Relaxed crystal structures

Mg2Cd3S5 (I-4m2), relaxed in r2SCAN+rVV10:
{"group": "I-4m2", "cell": {"a": 4.083, "c": 28.71}, "sites": [["Mg", "4e", 0, 0, 0.401], ["Cd", "2a", 0, 0, 0], ["Cd", "4e", 0, 0, 0.198], ["S", "2c", 0, 0.5, 0.25], ["S", "4f", 0, 0.5, 0.0523], ["S", "4f", 0, 0.5, 0.6458]]}

Mg2Hg3Se5 (I-4m2), relaxed in r2SCAN+rVV10:
{"group": "I-4m2", "cell": {"a": 4.305, "c": 29.924}, "sites": [["Mg", "4e", 0, 0, 0.4011], ["Hg", "2a", 0, 0, 0], ["Hg", "4e", 0, 0, 0.1979], ["Se", "2c", 0, 0.5, 0.25], ["Se", "4f", 0, 0.5, 0.0524], ["Se", "4f", 0, 0.5, 0.6455]]}

Mg2Hg3Se5 (I-4m2), relaxed in r2SCAN:
{"group": "I-4m2", "cell": {"a": 4.322, "c": 30.083}, "sites": [["Mg", "4e", 0, 0, 0.4011], ["Hg", "2a", 0, 0, 0], ["Hg", "4e", 0, 0, 0.1979], ["Se", "2c", 0, 0.5, 0.25], ["Se", "4f", 0, 0.5, 0.0524], ["Se", "4f", 0, 0.5, 0.6454]]}

Ca2Cd3Se5 (I-4m2), relaxed in r2SCAN+rVV10:
{"group": "I-4m2", "cell": {"a": 4.426, "c": 31.51}, "sites": [["Ca", "4e", 0, 0, 0.3982], ["Cd", "2a", 0, 0, 0], ["Cd", "4e", 0, 0, 0.2035], ["Se", "2c", 0, 0.5, 0.25], ["Se", "4f", 0, 0.5, 0.0471], ["Se", "4f", 0, 0.5, 0.6565]]}

Mg2Zn3Se5 (I-4m2), relaxed in r2SCAN+rVV10:
{"group": "I-4m2", "cell": {"a": 4.062, "c": 28.92}, "sites": [["Mg", "4e", 0, 0, 0.3988], ["Zn", "2a", 0, 0, 0], ["Zn", "4e", 0, 0, 0.2022], ["Se", "2c", 0, 0.5, 0.25], ["Se", "4f", 0, 0.5, 0.0481], ["Se", "4f", 0, 0.5, 0.6542]]}
